Relaxed point defects in BaSr5Fe2Ga2O12 (Amm2)

Each is one defect in a periodic cell, named by the atoms that it adds and removes. Nearby atoms may have rearranged, and its site needn't be the most stable one. Unless it was free, the lattice is the bulk crystal's, which may come from another functional.

One interstitial O atom (Ba2Fe4Ga4O25Sr10, net moment 2 μB), relaxed in r2SCAN+U with the lattice free:
45
Lattice="0.0115 -2.7464 -10.2888 5.5116 -2.7707 10.2892 -5.4858 -2.7221 10.2884" pbc="T T T"
O 0.037 -2.77 -9.294
Ga 0.023 -2.775 -7.447
O 1.336 -4.075 -3.282
O -1.29 -4.036 -3.255
Fe 0.009 -2.771 -2.987
O -0.008 -2.77 -1.073
O 0.002 -5.518 1
O 2.767 -2.759 1.038
O -2.734 -2.776 1.189
Sr 2.774 -5.553 1.35
Sr -2.72 -5.487 1.317
Sr -0.014 -2.774 1.359
Ga 0.019 -5.52 2.85
Fe 2.764 -2.779 2.946
O 1.468 -4.1 3.234
O 4.062 -4.104 3.215
Fe -2.735 -2.767 3.159
O 1.466 -1.455 3.23
O -4.171 -4.24 3.277
O -1.288 -4.249 3.263
O -1.299 -1.275 3.262
Sr 2.774 -5.649 5.127
Sr -2.721 -5.387 5.13
Ba -0.015 -2.764 5.12
O -2.735 -2.757 5.164
O -1.446 -6.919 6.886
O 1.498 -4.116 6.865
O 1.385 -6.845 7.028
O -4.173 -4.225 7.043
O -1.33 -4.187 7.034
O 4.198 -4.239 6.991
Ga -2.734 -2.754 7.108
Fe 0.035 -5.513 7.332
Ga 2.766 -2.791 7.34
Sr 2.788 -5.566 8.907
Sr -2.732 -5.47 8.866
Sr -0.029 -2.759 8.871
O -2.735 -2.747 9.054
O 0.049 -5.512 9.205
O 2.762 -2.806 9.187
Sr 0.055 -5.516 11.646
O -1.429 -4.183 13.544
O 1.327 -4.038 13.538
Ba 0.056 -5.521 15.41
Sr 0.071 -5.529 19.157
